Monoclinic TiSe2Br2 from first principles

This crystal was derived from ZrSe2Br2 (C2/m; itself a constructed crystal) by replacing Zr by Ti.

Structure relaxed by HSE06+D3 in the program VASP. Also run on that structure: the hybrid HSE03+SOC (our DFT code). Relaxed separately: r2SCAN+D3(BJ) (our DFT code).

Computing times, on virtual CPUs of a shared AMD EPYC server
Method | k-points | One run
HSE06+D3 (VASP) | 2×2×2 | not given
r2SCAN+D3(BJ) (our DFT code) | 5×5×4 | 72 s on 1 CPU
r2SCAN+rVV10 (VASP) | 5×5×4 | not given
HSE03+SOC (our DFT code) | 3×3×2 | 94 s on 4 CPUs
G0W0@PBEsol (VASP) | 3×3×2 | not given
evGW@r2SCAN (VASP) | 2×2×2 | not given
One run is the wall time to compute the 10-atom cell from scratch, at fixed geometry with those k-points, plus any analysis of its bands, orbitals and charges, which differs between methods. Semilocal runs correct the energies, forces and stresses of HSE06+D3 (VASP) for a coarse k-mesh, and a single run's time leaves them out.

The formation energy's elemental references include the Br2 molecule. HSE06+D3 (VASP): In tests on layered crystals, this functional mostly had a layer's own lattice within 1%, but put the layers 2 to 3% too far apart. HSE03 is the screened hybrid HSE with about the range that was first printed for it, which is shorter than HSE06's. The HSE06+D3 k-mesh is coarse, which can put its gap about 0.1 eV off.

{"space_group": "C2/m (No. 12)", "abc_angstrom": [6.634, 11.846, 7.196], "angles": [90, 113.31, 90], "sites": [["Se", "4i", 0.1341, 0, 0.3104], ["Se", "4i", 0.324, 0, 0.1083], ["Br", "8j", 0.2744, 0.287, 0.2286], ["Ti", "4g", 0, 0.14, 0]]}

Band gap (eV): HSE06+D3 gives 1.79, r2SCAN+D3(BJ) gives 0.96, HSE03+SOC gives 1.52
Formation energy (eV/atom): r2SCAN+D3(BJ) gives −1.142
Volume per atom (Å³): HSE06+D3 gives 25.97, r2SCAN+D3(BJ) gives 25.36
Harmonic-mean hole mass (m_e): r2SCAN+D3(BJ) gives 1.97

In HSE06+D3 the gap is nearly direct. evGW@r2SCAN tends to overestimate gaps. The self-consistent evGW@r2SCAN in the program VASP gives a band gap of 2.50 eV. BEEF-vdW in the program VASP disagrees on the harmonic-mean hole mass, giving 2.86 m_e. The machine-learned potential PET-OMAD-S+D3(BJ) disagrees on the volume per atom, giving 22.50 Å³.

At 0 K, HSE06+D3 finds no imaginary vibration at the zone centre.